Relaxed structures from a DFT study of the etch step (*Si)3SiH + I(g) → (*Si)3Si• + HI(g) (I• taking H) on Si(111), with one H on each top Si atom

They can include metastable forms, forms that only their symmetry keeps from distorting, and reference structures, such as a clean host or a free molecule. Many lattices were held, and may come from another functional. Learned potentials proposed many of the starting structures, and made any amorphous part.

A slab (18 H, 1 I and 54 Si atoms, net moment 1 μB), relaxed in r2SCAN+rVV10 with the first 27 atoms held:
73
Lattice="11.531 0 0 -5.7655 9.9861 0 0 0 27.5" pbc="T T F"
H 1.922 1.11 6
H 5.765 1.11 6
H 9.609 1.11 6
H 0 4.438 6
H 3.844 4.438 6
H 7.687 4.438 6
H -1.922 7.767 6
H 1.922 7.767 6
H 5.766 7.767 6
Si 1.922 1.11 7.496
Si 5.765 1.11 7.496
Si 9.609 1.11 7.496
Si 0 4.438 7.496
Si 3.844 4.438 7.496
Si 7.687 4.438 7.496
Si -1.922 7.767 7.496
Si 1.922 7.767 7.496
Si 5.766 7.767 7.496
Si 0 0 8.28
Si 3.844 0 8.28
Si 7.687 0 8.28
Si -1.922 3.329 8.28
Si 1.922 3.329 8.28
Si 5.766 3.329 8.28
Si -3.844 6.657 8.28
Si 0 6.657 8.28
Si 3.844 6.657 8.28
Si 0 0 10.627
Si 7.688 0.001 10.628
Si -1.922 3.329 10.628
Si 1.92 3.329 10.629
Si 5.768 3.328 10.629
Si -3.84 6.659 10.626
Si -0.005 6.661 10.626
Si 3.844 6.66 10.629
Si -1.922 9.981 10.626
Si 0 2.218 11.414
Si 3.844 2.217 11.406
Si 7.689 2.219 11.417
Si -1.922 5.546 11.417
Si 5.769 5.55 11.407
Si 1.919 5.55 11.405
Si -3.844 8.876 11.415
Si 0.002 8.878 11.417
Si 3.845 8.878 11.415
Si 0 2.218 13.764
Si 3.844 2.196 13.76
Si 7.69 2.219 13.768
Si -1.921 5.547 13.767
Si 1.904 5.56 13.757
Si 5.785 5.558 13.758
Si -3.843 8.873 13.765
Si 0.001 8.877 13.767
Si 3.846 8.877 13.766
Si 3.843 4.438 14.417
Si 1.917 1.105 14.531
Si 5.772 1.107 14.534
Si 9.612 1.108 14.528
Si -0.001 4.434 14.532
Si 7.692 4.435 14.536
Si -1.92 7.766 14.529
Si 1.926 7.773 14.533
Si 5.766 7.77 14.535
H 1.926 1.109 16.024
H 5.761 1.111 16.027
H 9.614 1.108 16.023
H 0.007 4.439 16.025
H 7.685 4.442 16.029
H 3.852 4.461 16.019
H -1.92 7.766 16.023
H 1.924 7.762 16.026
H 5.769 7.761 16.028
I 4.003 4.747 18.005

A slab (18 H, 1 I and 54 Si atoms, net moment 1 μB), relaxed in r2SCAN+rVV10 with the first 27 atoms held:
73
Lattice="11.531 0 0 -5.7655 9.9861 0 0 0 27.5" pbc="T T F"
H 1.922 1.11 6
H 5.765 1.11 6
H 9.609 1.11 6
H 0 4.438 6
H 3.844 4.438 6
H 7.687 4.438 6
H -1.922 7.767 6
H 1.922 7.767 6
H 5.766 7.767 6
Si 1.922 1.11 7.496
Si 5.765 1.11 7.496
Si 9.609 1.11 7.496
Si 0 4.438 7.496
Si 3.844 4.438 7.496
Si 7.687 4.438 7.496
Si -1.922 7.767 7.496
Si 1.922 7.767 7.496
Si 5.766 7.767 7.496
Si 0 0 8.28
Si 3.844 0 8.28
Si 7.687 0 8.28
Si -1.922 3.329 8.28
Si 1.922 3.329 8.28
Si 5.766 3.329 8.28
Si -3.844 6.657 8.28
Si 0 6.657 8.28
Si 3.844 6.657 8.28
Si 0.002 0.001 10.627
Si 7.688 0.001 10.628
Si -1.922 3.328 10.628
Si 1.925 3.33 10.632
Si 5.764 3.33 10.632
Si -3.841 6.658 10.624
Si -0.001 6.657 10.624
Si 3.845 6.654 10.632
Si -1.922 9.984 10.623
Si 0.002 2.22 11.413
Si 3.845 2.213 11.415
Si 7.688 2.219 11.414
Si -1.921 5.548 11.411
Si 1.92 5.55 11.416
Si 5.772 5.55 11.415
Si -3.842 8.875 11.411
Si 0 8.876 11.408
Si 3.846 8.876 11.41
Si 0.003 2.219 13.764
Si 3.845 2.215 13.769
Si 7.688 2.219 13.765
Si -1.92 5.545 13.76
Si 1.924 5.543 13.772
Si 5.772 5.548 13.769
Si -3.843 8.878 13.762
Si -0.004 8.879 13.758
Si 3.851 8.878 13.76
Si 1.923 1.109 14.529
Si 5.768 1.108 14.528
Si 9.611 1.11 14.523
Si 0 4.437 14.53
Si 3.852 4.435 14.461
Si 7.692 4.437 14.53
Si -1.922 7.765 14.521
Si 1.923 7.77 14.508
Si 5.769 7.766 14.528
H 1.918 1.104 16.024
H 5.772 1.101 16.023
H 9.612 1.105 16.018
H -0.011 4.436 16.026
H 7.698 4.436 16.024
H -1.917 7.766 16.017
H 1.917 7.794 16.009
H 5.765 7.775 16.023
H 2.57 6.318 17.239
I 3.136 5.116 18.164

A slab (18 H, 1 I and 54 Si atoms, net moment 1 μB), relaxed in r2SCAN+rVV10 with the first 27 atoms held:
73
Lattice="11.531 0 0 -5.7655 9.9861 0 0 0 27.5" pbc="T T F"
H 1.922 1.11 6
H 5.765 1.11 6
H 9.609 1.11 6
H 0 4.438 6
H 3.844 4.438 6
H 7.687 4.438 6
H -1.922 7.767 6
H 1.922 7.767 6
H 5.766 7.767 6
Si 1.922 1.11 7.496
Si 5.765 1.11 7.496
Si 9.609 1.11 7.496
Si 0 4.438 7.496
Si 3.844 4.438 7.496
Si 7.687 4.438 7.496
Si -1.922 7.767 7.496
Si 1.922 7.767 7.496
Si 5.766 7.767 7.496
Si 0 0 8.28
Si 3.844 0 8.28
Si 7.687 0 8.28
Si -1.922 3.329 8.28
Si 1.922 3.329 8.28
Si 5.766 3.329 8.28
Si -3.844 6.657 8.28
Si 0 6.657 8.28
Si 3.844 6.657 8.28
Si 0 -0.001 10.627
Si 7.687 0 10.628
Si -1.922 3.329 10.628
Si 1.92 3.328 10.629
Si 5.768 3.328 10.629
Si -3.839 6.66 10.626
Si -0.005 6.66 10.627
Si 3.844 6.659 10.629
Si -1.922 9.981 10.627
Si -0.001 2.217 11.414
Si 3.844 2.216 11.405
Si 7.689 2.218 11.416
Si -1.922 5.546 11.417
Si 1.919 5.549 11.405
Si 5.77 5.55 11.406
Si -3.844 8.877 11.416
Si 0.001 8.877 11.417
Si 3.844 8.877 11.416
Si -0.001 2.217 13.764
Si 3.844 2.193 13.758
Si 7.689 2.218 13.766
Si -1.923 5.547 13.767
Si 1.903 5.558 13.759
Si 5.784 5.557 13.757
Si -3.844 8.872 13.766
Si 0.001 8.875 13.767
Si 3.845 8.875 13.766
Si 3.843 4.435 14.415
Si 1.917 1.104 14.53
Si 5.772 1.106 14.533
Si 9.61 1.108 14.528
Si -0.003 4.433 14.532
Si 7.691 4.434 14.534
Si -1.921 7.766 14.529
Si 1.925 7.771 14.535
Si 5.765 7.769 14.536
H 1.926 1.109 16.024
H 5.762 1.11 16.026
H 9.612 1.108 16.022
H 0.006 4.437 16.025
H 7.683 4.44 16.027
H 3.861 4.459 16.014
H -1.922 7.766 16.023
H 1.922 7.762 16.028
H 5.769 7.762 16.028
I 4.083 4.851 17.979

A slab (18 H, 1 I and 54 Si atoms, net moment 1 μB), relaxed in r2SCAN+rVV10 with the first 27 atoms held:
73
Lattice="11.531 0 0 -5.7655 9.9861 0 0 0 27.5" pbc="T T F"
H 1.922 1.11 6
H 5.765 1.11 6
H 9.609 1.11 6
H 0 4.438 6
H 3.844 4.438 6
H 7.687 4.438 6
H -1.922 7.767 6
H 1.922 7.767 6
H 5.766 7.767 6
Si 1.922 1.11 7.496
Si 5.765 1.11 7.496
Si 9.609 1.11 7.496
Si 0 4.438 7.496
Si 3.844 4.438 7.496
Si 7.687 4.438 7.496
Si -1.922 7.767 7.496
Si 1.922 7.767 7.496
Si 5.766 7.767 7.496
Si 0 0 8.28
Si 3.844 0 8.28
Si 7.687 0 8.28
Si -1.922 3.329 8.28
Si 1.922 3.329 8.28
Si 5.766 3.329 8.28
Si -3.844 6.657 8.28
Si 0 6.657 8.28
Si 3.844 6.657 8.28
Si 0 -0.001 10.627
Si 7.688 -0.001 10.628
Si -1.921 3.328 10.628
Si 1.92 3.329 10.628
Si 5.768 3.327 10.628
Si -3.839 6.66 10.626
Si -0.005 6.661 10.626
Si 3.843 6.659 10.628
Si -1.922 9.981 10.626
Si 0 2.217 11.415
Si 3.844 2.216 11.403
Si 7.69 2.217 11.415
Si -1.921 5.546 11.416
Si 5.77 5.549 11.402
Si 1.918 5.55 11.406
Si -3.844 8.876 11.416
Si 0.002 8.878 11.416
Si 3.845 8.877 11.415
Si 0.001 2.218 13.765
Si 3.845 2.19 13.755
Si 7.69 2.217 13.765
Si -1.918 5.546 13.766
Si 1.905 5.557 13.758
Si 5.791 5.559 13.755
Si -3.842 8.873 13.767
Si 0.002 8.873 13.765
Si 3.844 8.876 13.765
Si 3.849 4.434 14.403
Si 1.918 1.105 14.531
Si 5.773 1.104 14.53
Si 9.612 1.108 14.527
Si 0 4.432 14.535
Si 7.696 4.433 14.531
Si -1.919 7.764 14.529
Si 1.926 7.77 14.535
Si 5.765 7.771 14.533
H 1.93 1.11 16.025
H 5.762 1.109 16.024
H 9.612 1.108 16.022
H 0.003 4.438 16.027
H 3.83 4.446 15.998
H 7.686 4.439 16.025
H -1.919 7.765 16.023
H 1.92 7.766 16.027
H 5.769 7.759 16.026
I 3.346 4.827 17.922
